Relaxed structures: amorphous Sn43Zn29Ga28 oxide

A learned potential made each cell by melting and quenching, and DFT then relaxed it at 0 K.

A cell of the glass, with its volume free (Ga10O60Sn17Zn11), relaxed in r2SCAN+rVV10:
98
Lattice="10.6311 0 0 0 10.6311 0 0 0 10.6311" pbc="T T T"
O 3.816 2.608 0.09
O 7.348 2.896 0.082
Sn 2.793 4.513 0.112
O 6.117 10.585 0.171
Zn 8.222 4.719 0.396
O 2.094 6.493 0.436
O 9.367 0.767 0.646
O 4.665 5.206 0.777
O 1.714 1.216 0.93
Sn 7.389 1.18 1.119
Ga 4.877 9.265 1.242
Zn 7.828 8.121 1.524
O 7.173 6.12 1.744
O 2.212 3.748 1.829
O 9.672 4.967 1.792
O 5.581 2 1.905
Sn 3.466 1.832 1.993
O 4.054 7.621 2.076
Sn 0.127 1.01 2.162
Ga 5.331 6.162 2.213
Ga 2.216 7.339 2.174
O 6.307 8.905 2.479
O 3.905 10.482 2.485
O 1.439 8.9 2.845
Sn 0.619 4.308 2.901
O 9.218 7.594 2.92
O 7.819 1.533 3.022
O 10.276 2.624 3.073
Sn 8.522 5.699 3.277
O 9.698 10.404 3.271
O 1.26 6.263 3.355
O 1.906 1.24 3.484
O 4.027 2.676 3.749
O 7.172 4.137 3.743
Sn 6.068 2.343 3.846
O 5.124 6.086 4.017
Zn 5.34 8.206 3.995
Sn 2.683 10.059 4.138
Sn 10.368 8.709 4.152
Ga 8.275 0.396 4.464
O 1.839 4.168 4.591
O 9.945 4.79 4.589
O 6.368 0.569 4.849
O 3.596 8.48 4.915
O 7.715 6.465 4.99
Sn 2.582 2.418 5.191
O 0.997 9.883 5.228
O 8.664 9.361 5.292
Sn 6.288 5.076 5.353
Sn 1.111 5.863 5.467
O 5.588 3.203 5.664
O 10.533 7.415 5.739
O 3.371 0.645 5.825
O 8.545 1.708 5.877
O 5.921 8.415 5.899
Ga 7.71 7.98 6.02
O 0.804 2.086 6.157
Sn 9.715 3.358 6.18
O 2.79 6.265 6.466
Zn 6.097 10.357 6.485
O 7.879 4.237 6.739
O 5.323 5.851 6.923
Sn 4.044 8.002 6.873
Zn 6.876 2.465 6.962
O 2.959 3.248 7.049
O 0.306 4.791 7.03
Zn 1.294 10.359 7.054
Ga 3.753 4.896 7.305
Zn 10.064 8.07 7.635
Zn 9.166 0.821 7.709
O 2.431 8.921 7.713
Zn 4.038 0.909 7.773
O 8.08 7.579 7.769
O 7.472 10.571 7.921
Ga 1.281 2.637 8.03
O 5.006 9.662 7.973
O 9.974 2.54 8.131
Zn 7.858 5.641 8.142
O 10.286 9.948 8.073
O 5.552 2.077 8.309
O 2.188 1.024 8.573
O 0.692 7.011 8.678
O 3.886 7.071 8.753
Ga 0.165 5.277 8.864
O 4.043 4.593 9.115
Sn 6.71 9.31 9.284
O 1.348 3.973 9.458
O 6.544 5.072 9.505
O 9.159 5.309 9.503
Sn 2.233 7.977 9.535
Ga 5.191 6.288 9.831
Sn 5.553 3.286 9.883
Zn 9.845 9.838 10.038
Ga 2.199 0.099 10.206
O 8.313 8.833 10.426
O 0.998 9.326 10.428
O 5.816 7.91 10.458
O 3.531 9.466 10.479

A cell of the glass, with its volume free (Ga12O61Sn16Zn11), relaxed in r2SCAN+rVV10:
100
Lattice="10.7702 0 0 0 10.7702 0 0 0 10.7702" pbc="T T T"
Sn 7.862 0.709 0.048
O 1.361 6.724 0.022
O 4.349 2.523 0.109
O 7.325 5.079 0.051
O 1.493 1.421 0.207
Sn 5.547 4.087 0.245
Ga 2.597 2.991 0.257
Sn 6.856 8.576 0.352
O 4.032 5.309 0.809
O 3.486 10.6 0.768
O 0.922 9.587 1.143
O 8.326 9.781 1.062
O 10.173 3.325 1.199
Sn 8.257 3.761 1.512
O 3.226 7.973 1.483
Sn 1.239 7.642 1.781
Zn 1.821 0.545 2.013
O 8.016 1.669 2.026
O 2.243 3.505 1.972
O 5.938 8.304 2.032
Zn 9.914 9.78 2.081
O 6.302 3.917 2.195
O 10.09 7.743 2.248
Sn 4.402 9.537 2.304
Ga 3.361 4.872 2.586
Zn 0.497 3.108 2.814
O 8.916 5.067 2.81
O 0.296 1.148 3.013
O 1.894 6.099 2.95
O 5.579 0.285 3.131
O 3.057 0.035 3.453
Ga 9.172 6.715 3.458
Sn 7.386 0.754 3.727
O 4.715 5.828 3.731
O 4.105 3.38 3.796
O 8.968 10.26 3.869
Zn 4.273 1.442 4.066
O 3.985 8.514 4.13
Sn 5.94 4.284 4.212
O 0.827 9.321 4.238
O 1.084 3.855 4.57
Ga 1.25 5.706 4.633
O 6.864 2.458 4.669
O 8.154 7.584 4.742
Ga 2.551 9.489 4.744
Sn 10.718 0.328 4.791
O 10.401 6.452 4.927
Ga 4.25 6.981 5.095
O 7.597 4.934 5.174
O 9.662 2.094 5.277
Zn 3.158 3.557 5.564
Ga 8.469 9.245 5.579
O 2.531 6.493 5.721
O 7.116 10.579 5.698
Ga 8.266 3.256 5.766
O 1.424 1.277 5.91
O 4.101 1.791 6.087
O 5.015 4.232 6.201
Sn 0.389 3.012 6.434
Sn 9.012 6.227 6.383
O 9.88 10.257 6.432
O 2.978 9.747 6.49
O 9.623 4.308 6.675
O 5.089 7.13 6.782
Ga 2.872 0.741 7.023
O 1.98 4.038 7.038
O 8.475 8.115 7.169
Ga 5.468 2.747 7.291
O 7.401 2.847 7.38
Ga 6.679 0.074 7.518
Zn 1.726 5.988 7.494
Zn 4.645 5.413 7.706
Zn 3.959 8.683 7.738
O 7.549 5.788 7.811
O 10.659 6.552 7.963
O 5.802 9.299 7.987
O 10.678 1.939 8.124
Ga 9.895 0.238 8.228
Sn 6.738 7.588 8.226
O 5.456 1.214 8.269
O 8.103 0.093 8.671
O 3.2 6.055 8.718
O 2.844 0.68 8.834
Zn 9.876 8.169 8.786
O 5.583 4.126 8.898
Sn 7.728 4.123 8.957
O 0.259 9.699 8.961
O 2.991 8.698 9.418
O 9.617 4.222 9.506
Zn 0.32 5.516 9.714
O 8.117 7.898 9.732
O 1.472 3.88 9.876
Zn 4.589 0.727 10.008
O 5.516 7.353 9.96
Sn 10.708 2.596 10.124
Sn 1.861 10.223 10.124
O 9.766 0.896 10.357
Sn 3.469 7.01 10.436
O 7.335 2.65 10.476
O 6.123 10.457 10.692

A cell of the glass, with its volume free (Ga10O61Sn17Zn12), relaxed in r2SCAN+rVV10:
100
Lattice="10.8011 0 0 0 10.8011 0 0 0 10.8011" pbc="T T T"
Zn 6.169 7.688 0.226
O 0.591 0.01 0.286
O 7.973 2.907 0.315
Ga 1.008 7.351 0.382
O 10.046 8.059 0.372
O 8.045 5.494 0.533
Zn 7.467 1.085 0.685
O 5.781 9.511 0.66
O 4.863 3.145 0.809
Sn 6.517 4.252 1.032
O 5.44 6.105 1.024
O 8.522 10.298 0.959
O 0.096 5.724 1.145
O 2.135 2.204 1.251
Sn 0.957 3.839 1.327
Zn 2.185 10.282 1.564
Zn 3.546 6.233 1.664
Sn 9.182 6.697 1.678
O 1.722 8.336 1.848
O 7.431 7.71 2.023
Zn 5.394 10.464 2.206
O 6.458 1.4 2.324
Zn 3.82 2.194 2.303
O 2.294 4.85 2.448
O 10.398 2.925 2.5
Ga 8.304 9.429 2.584
O 3.676 0.179 2.696
Ga 6.196 6.529 2.893
O 6.499 4.656 2.991
O 9.667 8.238 3.11
O 1.098 10.603 3.28
Zn 10.646 1.203 3.416
O 4.411 6.633 3.423
O 9.098 5.727 3.53
O 6.702 9.782 3.571
O 8.971 0.093 3.741
Sn 0.71 8.726 3.656
Ga 9.69 4.014 3.818
O 3.895 2.999 4.018
Sn 7.206 1.097 4.122
Zn 4.81 4.703 4.233
Ga 1.739 5.29 4.159
O 8.356 2.775 4.403
O 1.499 7.139 4.457
Zn 3.777 10.567 4.591
O 6.841 6.93 4.706
O 0.413 4.262 4.845
Ga 6.298 8.7 5.043
O 5.536 0.899 5.153
Zn 3.382 7.42 5.227
Ga 8.48 6.315 5.28
O 4.534 8.926 5.286
O 3.137 5.454 5.39
O 10.568 1.428 5.532
O 0.2 9.244 5.696
Zn 9.385 10.27 5.667
O 2.91 0.821 5.932
Sn 4.335 2.362 5.896
O 5.508 4.011 5.984
O 8.874 4.662 6.084
O 7.794 9.016 6.085
O 8.017 0.85 6.306
Sn 9.023 2.639 6.308
O 2.586 3.186 6.745
Sn 1.303 1.675 6.785
O 9.556 7.002 6.775
Ga 2.502 4.962 7.044
O 2.528 7.969 7.09
Sn 0.509 8.072 7.329
Ga 10.123 5.132 7.418
Zn 5.618 5.18 7.439
O 10.52 3.11 7.629
O 0.986 5.857 7.596
O 7.073 6.389 7.633
O 5.185 1.888 7.781
Sn 7.819 8.272 7.92
O 7.867 2.846 8.017
Sn 7.055 0.998 8.132
O 3.828 5.555 8.181
O 1.044 0.665 8.424
O 9.654 9.148 8.363
O 6.494 9.891 8.37
Sn 3.029 7.237 8.953
O 9.278 4.952 9.067
O 1.187 8.091 9.33
O 8.854 0.842 9.39
O 2.916 2.852 9.375
Ga 7.644 5.75 9.431
O 4.672 8.195 9.39
O 6.144 4.463 9.548
Sn 4.834 2.868 9.603
Sn 9.274 2.938 9.553
O 7.678 7.624 9.798
Sn 4.951 10.118 9.805
O 6.01 1.134 10.001
Sn 1.755 1.414 10.149
Sn 9.831 9.921 10.267
O 0.269 2.97 10.407
O 3.25 0.022 10.492
O 2.593 6.419 10.767

A cell of the glass, with its volume free (Ga12O63Sn17Zn11), relaxed in r2SCAN+rVV10:
103
Lattice="10.7157 0 0 0 10.7157 0 0 0 10.7157" pbc="T T T"
O 3.15 4.129 0.004
O 6.132 5.063 0.12
O 0.82 5.08 0.25
Sn 7.454 3.539 0.258
O 4.043 7.032 0.414
O 10.675 2.275 0.484
O 9.58 7.388 0.451
Ga 0.495 8.564 0.636
O 6.216 8.2 0.741
O 4.625 10.394 0.659
O 7.5 10.647 0.871
Sn 2.551 0.34 1.115
O 6.156 2.267 1.262
Zn 4.397 3.289 1.264
Sn 5.644 6.345 1.62
O 9.694 9.484 1.588
O 8.566 3.882 1.886
O 3.268 1.946 2.139
Ga 9.985 2.669 2.14
O 0.977 7.779 2.232
Ga 5.082 9.279 2.238
O 7.53 6.572 2.431
Zn 9.714 7.299 2.486
O 3.227 9.521 2.486
O 1.048 0.625 2.623
Zn 7.074 0.827 2.595
O 4.925 4.722 2.622
O 9.006 1.339 3.078
O 0.618 3.334 3.185
O 4.995 7.541 3.173
O 6.573 9.648 3.232
Sn 10.11 10.31 3.343
Ga 8.196 5.019 3.41
O 9.922 5.677 3.539
O 2.445 6.097 3.585
Sn 2.381 8.106 3.644
Sn 2.097 2.011 3.789
Ga 3.955 5.079 4.134
O 9.065 8.355 4.092
Sn 6.98 7.913 4.229
O 6.49 1.304 4.438
Sn 0.851 4.977 4.419
O 0.819 9.293 4.453
O 8.147 3.581 4.63
O 2.684 3.787 4.658
O 7.006 5.904 4.742
O 3.419 0.81 4.786
O 9.46 0.078 5.261
Sn 8.239 1.648 5.302
O 0.993 1.322 5.356
Ga 4.955 1.569 5.423
O 3.079 8.76 5.473
Ga 10.418 8.11 5.559
O 5.201 3.452 5.687
O 0.746 6.619 5.681
O 4.18 5.902 5.786
Ga 2.016 10.337 5.826
O 6.133 8.372 5.969
O 0.407 4.02 6.189
Sn 7.008 4.475 6.153
Zn 4.364 7.72 6.524
O 8.94 8.361 6.728
O 7.72 0.303 7.036
O 7.912 2.822 7.002
O 0.622 9.286 7.028
O 5.106 0.718 7.066
Sn 1.075 2.318 7.131
O 8.518 5.361 7.097
Sn 4.025 4.508 7.195
Zn 6.277 9.746 7.254
Zn 0.887 5.578 7.413
Sn 9.535 10.231 7.384
O 2.079 0.521 7.529
O 3.088 2.813 7.518
O 10.168 1.353 7.936
O 5.882 4.67 7.898
Ga 8.791 6.965 7.895
Zn 6.816 1.698 8.149
Zn 9.335 3.765 8.136
O 2.679 5.604 8.245
O 4.886 7.366 8.427
Sn 3.706 1.083 8.561
O 10.422 6.5 8.592
O 0.602 3.537 8.71
Zn 1.616 9.314 8.792
O 3.531 9.781 8.941
Zn 6.258 6.102 9.122
O 7.676 7.429 9.27
O 6.381 9.876 9.299
O 5.303 1.903 9.428
O 9.404 9.89 9.42
O 7.918 1.949 9.843
O 8.715 4.597 9.827
Sn 4.827 8.671 9.926
Zn 9.764 1.072 9.98
O 1.603 7.724 10.015
O 2.532 1.618 10.182
Ga 10.013 5.822 10.265
Sn 2.534 5.99 10.259
Ga 1.427 3.231 10.399
Ga 6.176 0.763 10.628
Sn 8.088 8.936 10.669
O 1.202 10.14 10.679

A cell of the glass, with its volume free (Ga10O60Sn17Zn11), relaxed in r2SCAN+rVV10:
98
Lattice="10.6773 0 0 0 10.6773 0 0 0 10.6773" pbc="T T T"
Sn 8.495 4.116 0.155
Ga 10.428 1.654 0.499
O 9.845 10.562 0.58
Ga 5.407 2.901 0.662
Zn 2.49 8.032 0.812
Sn 2.743 0.506 0.941
O 4.386 4.457 0.932
O 6.928 0.025 1.14
O 7.333 5.412 1.081
O 0.597 8.033 1.182
Sn 0.464 6.067 1.258
O 1.269 1.82 1.519
O 9.139 2.69 1.5
O 8.647 8.394 1.457
O 5.906 8.181 1.769
O 3.528 6.78 1.87
Zn 7.821 1.407 2.227
O 1.578 4.817 2.241
O 4.247 0.489 2.279
O 6.174 2.565 2.279
Sn 10.352 9.437 2.284
Sn 7.627 6.872 2.352
Ga 5.692 9.93 2.422
Ga 3.417 4.942 2.519
O 1.787 10.001 2.505
O 9.643 6.006 2.648
Zn 1.456 3.058 2.913
O 9.179 0.143 3.249
Ga 4.636 7.258 3.237
O 3.398 3.166 3.311
O 6.128 6.217 3.602
Sn 4.876 1.874 3.696
O 4.368 8.963 3.838
O 6.295 0.294 3.872
O 10.66 8.443 4.006
Zn 10.09 1.62 4.153
O 3.712 5.745 4.223
Ga 2.711 9.775 4.184
O 8.157 7.527 4.282
Sn 9.908 6.591 4.587
O 0.71 2.997 4.663
O 8.364 1.971 4.882
Ga 7.729 0.261 5.024
O 0.848 0.387 4.952
O 3.523 0.76 5.024
O 5.565 3.122 5.109
O 0.994 5.682 5.187
Zn 6.795 6.755 5.39
Zn 7.513 3.584 5.462
O 9.05 4.886 5.456
Sn 4.325 4.643 5.735
O 2.023 8.722 5.668
Sn 0.065 9.418 5.858
Sn 1.866 1.827 5.97
O 8.761 9.755 6.022
Ga 0.007 4.231 6.117
O 6.143 5.218 6.503
O 10.237 7.528 6.485
O 6.603 0.08 6.644
O 3.063 3.369 6.633
Zn 4.592 0.167 6.71
Sn 1.594 6.873 6.758
O 3.556 6.288 6.906
O 6.313 7.865 6.909
O 0.34 2.65 7.14
O 7.644 2.984 7.408
O 2.674 0.978 7.646
O 0.368 10.333 7.63
O 0.36 5.386 7.72
Ga 4.632 7.629 7.721
Sn 7.61 9.207 7.679
O 3.943 9.331 7.746
Ga 6.96 1.416 8.039
O 5.172 1.61 8.014
Zn 10.075 1.234 8.228
Sn 6.639 4.431 8.328
O 1.628 7.922 8.445
Zn 9.655 6.619 8.54
Sn 2.125 9.827 8.616
Sn 3.558 2.493 8.683
O 4.706 4.264 8.735
O 8.3 0.35 8.766
O 8.171 5.351 9.043
O 8.925 8.371 8.987
Zn 0.492 3.994 9.071
O 6.493 9.264 9.44
O 2.324 3.796 9.514
O 4.726 6.913 9.451
O 9.922 2.595 9.666
O 1.519 0.47 10.009
Sn 3.55 5.379 10.041
O 6.819 3.136 10.086
O 10.191 5.146 10.503
O 1.938 6.344 10.508
O 4.051 1.818 10.583
Zn 5.167 8.453 10.584
O 3.431 9.457 10.637
Sn 8.145 9.644 10.577

A cell of the glass, with its volume free (Ga12O64Sn17Zn12), relaxed in r2SCAN+rVV10:
105
Lattice="10.8446 0 0 0 10.8446 0 0 0 10.8446" pbc="T T T"
O 7.428 7.825 0.117
O 8.611 4.641 0.39
Sn 7.867 2.577 0.51
Zn 5.213 7.438 0.489
Sn 4.701 0.102 0.639
O 9.649 1.785 0.583
Zn 0.608 2.717 0.702
O 6.824 0.648 0.817
O 3.195 7.505 0.939
O 3.345 4.457 1.018
O 9.843 6.81 1.134
O 5.913 5.741 1.259
O 5.514 9.224 1.276
O 9.479 9.824 1.333
Sn 1.967 5.784 1.409
Sn 7.87 6.175 1.55
Sn 7.495 9.566 1.469
O 0.555 4.404 1.857
O 1.007 9.289 1.927
Sn 4.968 4.021 2.004
O 3.277 10.674 2.01
O 6.845 3.195 2.121
Ga 10.352 8.266 2.167
O 1.129 1.745 2.281
Ga 2.745 8.819 2.287
Zn 0.109 0.133 2.407
O 4.485 2.126 2.665
O 7.798 7.905 2.655
Zn 6.225 1.347 2.97
O 1.854 6.91 3.017
Ga 2.803 1.481 3.165
O 7.176 10.487 3.277
O 8.308 5.442 3.393
O 9.517 2.694 3.649
Sn 0.471 3.515 3.644
O 4.052 8.523 3.719
O 4.598 4.903 3.761
Zn 3.789 6.603 3.893
O 10.165 7.74 3.932
Zn 6.055 9.137 4.184
O 10.214 10.802 4.164
O 2.253 3.056 4.272
Ga 8.474 7.111 4.36
Zn 8.49 0.555 4.525
O 7.027 2.054 4.638
Sn 8.135 3.778 4.567
O 2.385 0.455 4.673
O 0.08 5.134 4.779
Ga 0.926 7.031 4.81
O 1.523 8.873 4.921
O 6.758 7.613 5.04
O 5.087 10.609 5.095
O 2.628 6.31 5.367
Sn 3.36 9.627 5.392
Ga 4.918 4.258 5.513
O 6.692 4.741 5.482
Sn 0.577 10.569 5.704
O 4.377 2.538 5.825
O 8.783 6.45 6.139
Sn 5.965 1.161 6.227
Zn 2.455 2.261 6.154
O 7.731 0.157 6.293
O 8.998 3.693 6.42
O 0.577 1.618 6.507
Sn 10.359 5.23 6.744
Sn 6.844 6.483 6.702
O 0.487 6.969 6.722
O 4.867 5.728 6.78
Ga 3.317 6.774 6.938
O 4.181 8.457 6.868
O 2.183 10.199 6.988
O 10.177 9.877 7.129
O 6.299 2.733 7.441
O 1.199 4.042 7.379
Ga 8.772 0.079 7.776
O 6.865 8.254 7.89
O 5.478 0.213 8.025
Zn 0.172 8.318 8.047
Ga 7.883 3.564 8.147
O 3.037 1.678 8.21
Sn 0.137 2.468 8.306
O 9.046 1.861 8.41
O 7.114 5.367 8.373
Ga 5.187 9.133 8.357
O 2.593 6.316 8.501
O 9.753 4.448 8.67
Sn 4.907 2.267 8.91
Sn 2.269 10.75 8.881
O 4.075 4.109 9.034
Ga 2.248 4.555 8.974
Zn 5.247 5.605 8.971
O 9.625 7.247 9.059
Ga 8.091 8.228 9.279
O 4.819 7.498 9.423
O 1.397 8.997 9.386
O 8.508 10.048 9.403
O 0.551 0.766 9.453
O 6.828 3.011 9.776
Zn 2.75 7.733 9.846
O 3.938 9.984 9.819
O 1.139 3.326 9.862
Sn 10.054 5.699 10.252
O 1.172 5.917 10.435
Zn 9.931 0.019 10.492
O 4.404 1.889 10.786
